Crystal record: Ti3Ru4Cu (R-3m)

This crystal was modelled from Ti3Ru4Al (R-3m; itself a constructed crystal) by replacing Al by Cu.

How was it computed?
Structure relaxed by r2SCAN in our DFT code. Relaxed separately: PBEsol (our DFT code).

Computing times, on virtual CPUs of a shared AMD EPYC server
Method | k-points | One run
r2SCAN (our DFT code) | 9×9×9 | 68 s on 1 CPU
PBEsol (our DFT code) | 9×9×9 | 41 s on 1 CPU
OFR2 (VASP) | 9×9×9 | not given
SCAN (VASP) | 9×9×9 | not given
HSE06 (our DFT code) | 7×7×7 | 47 s on 6 CPUs
One run is the wall time to compute the 8-atom cell from scratch, at fixed geometry with those k-points, plus any analysis of its bands, orbitals and charges, which differs between methods.

The resistivity is only the part that phonons cause in a perfect, ordered crystal, by the Boltzmann equation with harmonic phonons and no thermal expansion. In tests, half of 74 compounds measured 1.1 to 2 times r2SCAN's value, or 1.2 to 2.1 times PBEsol's, in part from their defects. A quarter measured more, carbides often several times as much, and a few about a third less than was computed. The mean over directions is the inverse of the mean conductivity, and is near a polycrystal's value.

Where are the atoms?
The crystal is trigonal (R-3m). Its primitive cell in fractional coordinates:
a, b, c = 4.297, 4.297, 7.395 Å; α, β, γ = 106.89°, 106.89°, 60°
Cu 0.5 0.5 0.5
Ti 0 0 0
Ti 0.2442 0.2442 0.7326
Ti 0.7558 0.7558 0.2674
Ru 0.1216 0.1216 0.3649
Ru 0.8784 0.8784 0.6351
Ru 0.3747 0.3747 0.1241
Ru 0.6253 0.6253 0.8759

What does the calculation predict?
Method | Formation energy (eV/atom) | Volume per atom (Å³) | Resistivity from phonons at 300 K (mean over directions), in μΩ cm | Bulk modulus (GPa)
r2SCAN | −0.543 | 13.93 | 27.2 | n/a
PBEsol | −0.471 | 13.68 | 32.1 | 233

It has no band gap in r2SCAN. It has none in HSE06 either.

What is known of its stability?
At 0 K, r2SCAN finds no imaginary vibration in a supercell of 512 atoms.